Relaxed crystal structures

CrTiTe4 (C2/m), relaxed in r2SCAN:
{"group": "C2/m", "cell": {"a": 14.883, "b": 3.822, "c": 6.526, "beta": 115.35}, "sites": [["Cr", "2a", 0, 0, 0], ["Ti", "2d", 0, 0.5, 0.5], ["Te", "4i", 0.1245, 0, 0.4528], ["Te", "4i", 0.378, 0, 0.0417]]}
